Relaxed structures: Fm-3m NiSi2(111) on P63/mmc PtSn(10-10)

7 cells of NiSi2(111) on 4 of PtSn(10-10), with [1-21] along [1-21-3]; the film is strained by +4.3% and −1.2% in the plane and −0.8% along its normal. The learned potential PET-MAD placed the film on the substrate, for up to three pairs of terminations. DFT then relaxed up to 6 Å on each side of the interface, with the rest of the substrate held and the rest of the film rigid, and the same atoms of each slab alone.

The interface (28 Ni, 32 Pt, 56 Si and 32 Sn atoms), relaxed in r2SCAN+rVV10:
148
Lattice="4.1281 5.4663 0 -12.3842 5.4663 0 0 0 38.4" pbc="T T F"
Sn -0.001 1.37 6.63
Sn -8.257 6.836 6.63
Sn -4.129 6.836 6.63
Sn -0.001 6.836 6.63
Pt -6.196 2.757 7.687
Pt -2.067 2.757 7.687
Pt 2.061 2.757 7.687
Pt -10.324 5.452 7.69
Pt -6.196 5.452 7.69
Pt -2.068 5.452 7.69
Pt 2.06 5.452 7.69
Pt -6.196 8.223 7.687
Sn -8.257 4.101 8.824
Sn -4.129 4.101 8.824
Sn -0.001 4.101 8.824
Sn -8.257 9.567 8.824
Sn -2.062 1.369 10.022
Sn -10.318 6.836 10.022
Sn -6.19 6.836 10.022
Sn -2.062 6.836 10.022
Pt -4.129 2.734 11.203
Pt -0.001 2.734 11.203
Pt -8.258 5.465 11.201
Pt -4.13 5.465 11.201
Pt -0.002 5.465 11.201
Pt 4.126 5.465 11.201
Pt -8.257 8.2 11.203
Pt -4.129 8.2 11.203
Sn -6.192 4.1 12.377
Sn -2.064 4.1 12.377
Sn 2.064 4.1 12.377
Sn -6.192 9.566 12.377
Sn 0 1.367 13.569
Sn -8.256 6.833 13.569
Sn -4.128 6.833 13.569
Sn 0 6.833 13.569
Pt -6.191 5.448 14.745
Pt -10.259 5.471 14.739
Pt 2.017 5.483 14.721
Pt -6.197 8.2 14.728
Pt -2.019 2.732 14.819
Pt 2.027 2.746 14.783
Pt -2.057 5.459 14.759
Pt -2.084 8.178 14.757
Sn -8.256 9.657 15.758
Sn -4.14 3.996 15.877
Sn 0.01 4.146 16.047
Sn -8.247 4.089 16.05
Sn -6.188 6.83 17.086
Sn -10.3 6.866 17.145
Sn -2.136 1.349 17.177
Sn -2.016 6.752 17.165
Pt -8.229 8.236 17.972
Pt 0.026 0.146 18.058
Pt -4.202 5.413 18.077
Pt -4.178 2.578 18.446
Pt -4.098 8.068 18.491
Pt 0.053 5.289 18.566
Pt -8.186 5.589 18.594
Sn -6.213 9.591 19.028
Sn -2.218 4.094 19.192
Sn -6.195 4.034 19.256
Sn 2.325 4.129 19.299
Pt -0.026 2.487 19.539
Si -3.855 7.191 20.826
Si -1.266 1.014 21
Si -4.268 3.103 21.027
Si -7.415 5.75 20.996
Si -0.611 4.852 21.084
Si -10.413 7.808 21.198
Si -6.781 9.469 21.439
Ni -2.927 5.04 21.728
Ni -6.46 3.531 21.816
Ni 0.641 6.607 21.884
Ni -8.989 9.75 21.911
Ni -9.52 5.837 21.973
Ni -5.941 7.38 21.951
Ni -0.071 2.787 22.099
Si -5.127 5.314 22.476
Si -1.645 6.87 22.455
Si -4.531 9.194 22.522
Si -2.255 2.971 22.626
Si -11.754 6.076 22.64
Si -8.167 7.644 22.583
Si 1.292 4.524 22.7
Si -6.547 3.494 24.099
Si -3.03 5.051 24.06
Si 0.506 6.607 24.149
Si -9.521 5.822 24.219
Si -5.976 7.378 24.191
Si -8.963 9.745 24.195
Si -0.107 2.726 24.286
Ni -5.199 5.288 24.904
Ni -1.689 6.853 24.872
Ni -8.176 7.656 24.938
Ni -4.608 9.195 24.916
Ni -2.311 2.963 24.958
Ni 1.247 4.527 25.003
Ni -11.726 6.069 24.96
Si -1.539 0.865 25.698
Si -4.496 3.192 25.678
Si -0.964 4.777 25.684
Si -7.394 5.541 25.661
Si -3.866 7.093 25.665
Si -10.367 7.88 25.696
Si -6.811 9.439 25.675
Si -2.327 2.93 27.26
Si 1.211 4.492 27.26
Si -5.276 5.273 27.26
Si -11.763 6.054 27.26
Si -1.737 6.835 27.26
Si -8.224 7.616 27.26
Si -4.686 9.178 27.26
Ni -1.573 0.83 27.99
Ni -4.522 3.172 27.99
Ni -0.983 4.734 27.99
Ni -7.47 5.515 27.99
Ni -3.932 7.077 27.99
Ni -10.419 7.858 27.99
Ni -6.881 9.419 27.99
Si -0.221 2.637 28.764
Si -6.708 3.418 28.764
Si -3.17 4.98 28.764
Si -9.657 5.761 28.764
Si 0.368 6.542 28.764
Si -6.119 7.322 28.764
Si -9.067 9.665 28.764
Si -1.548 0.844 30.35
Si -4.497 3.187 30.35
Si -0.958 4.748 30.35
Si -7.446 5.529 30.35
Si -3.907 7.091 30.35
Si -10.394 7.872 30.35
Si -6.856 9.434 30.35
Ni -0.202 2.649 31.047
Ni -6.689 3.43 31.047
Ni -3.151 4.992 31.047
Ni -9.638 5.773 31.047
Ni 0.387 6.553 31.047
Ni -6.1 7.334 31.047
Ni -9.048 9.677 31.047
Si -2.391 2.89 31.788
Si 1.147 4.452 31.788
Si -5.34 5.233 31.788
Si -11.827 6.014 31.788
Si -1.801 6.795 31.788
Si -8.288 7.576 31.788
Si -4.75 9.137 31.788

The strained slab of Fm-3m NiSi2(111) alone (28 Ni and 56 Si atoms), relaxed in r2SCAN+rVV10:
84
Lattice="4.1281 5.4663 0 -12.3842 5.4663 0 0 0 24" pbc="T T F"
Si -1.391 0.932 6.724
Si -4.339 3.274 6.724
Si -0.801 4.836 6.724
Si -7.288 5.617 6.724
Si -3.75 7.179 6.724
Si -10.236 7.96 6.724
Si -6.698 9.521 6.724
Ni -0.029 2.746 7.424
Ni -6.516 3.526 7.424
Ni -2.978 5.088 7.424
Ni -9.465 5.869 7.424
Ni 0.561 6.65 7.424
Ni -5.926 7.431 7.424
Ni -8.875 9.774 7.424
Si -2.218 2.991 8.104
Si 1.32 4.553 8.104
Si -5.167 5.334 8.104
Si -11.654 6.115 8.104
Si -1.629 6.896 8.104
Si -8.116 7.677 8.104
Si -4.577 9.239 8.104
Si -0.041 2.742 9.698
Si -6.528 3.522 9.698
Si -2.99 5.084 9.698
Si -9.477 5.865 9.698
Si 0.549 6.646 9.698
Si -5.938 7.427 9.698
Si -8.887 9.77 9.698
Ni -2.226 2.991 10.459
Ni 1.312 4.553 10.459
Ni -5.175 5.333 10.459
Ni -11.662 6.114 10.459
Ni -1.636 6.895 10.459
Ni -8.123 7.676 10.459
Ni -4.585 9.238 10.459
Si -1.469 0.891 11.219
Si -4.418 3.234 11.219
Si -0.879 4.796 11.219
Si -7.366 5.577 11.219
Si -3.828 7.138 11.219
Si -10.315 7.919 11.219
Si -6.777 9.481 11.219
Si -2.25 2.973 12.79
Si 1.289 4.535 12.79
Si -5.199 5.316 12.79
Si -11.685 6.096 12.79
Si -1.66 6.877 12.79
Si -8.147 7.658 12.79
Si -4.609 9.22 12.79
Ni -1.496 0.872 13.52
Ni -4.444 3.215 13.52
Ni -0.906 4.777 13.52
Ni -7.393 5.558 13.52
Ni -3.855 7.119 13.52
Ni -10.342 7.9 13.52
Ni -6.803 9.462 13.52
Si -0.144 2.68 14.294
Si -6.631 3.461 14.294
Si -3.093 5.022 14.294
Si -9.58 5.803 14.294
Si 0.446 6.584 14.294
Si -6.041 7.365 14.294
Si -8.99 9.708 14.294
Si -1.471 0.886 15.88
Si -4.42 3.229 15.88
Si -0.881 4.791 15.88
Si -7.368 5.572 15.88
Si -3.83 7.134 15.88
Si -10.317 7.915 15.88
Si -6.779 9.476 15.88
Ni -0.125 2.692 16.577
Ni -6.612 3.472 16.577
Ni -3.074 5.034 16.577
Ni -9.561 5.815 16.577
Ni 0.465 6.596 16.577
Ni -6.022 7.377 16.577
Ni -8.971 9.72 16.577
Si -2.314 2.933 17.318
Si 1.224 4.495 17.318
Si -5.262 5.276 17.318
Si -11.749 6.056 17.318
Si -1.724 6.837 17.318
Si -8.211 7.618 17.318
Si -4.673 9.18 17.318
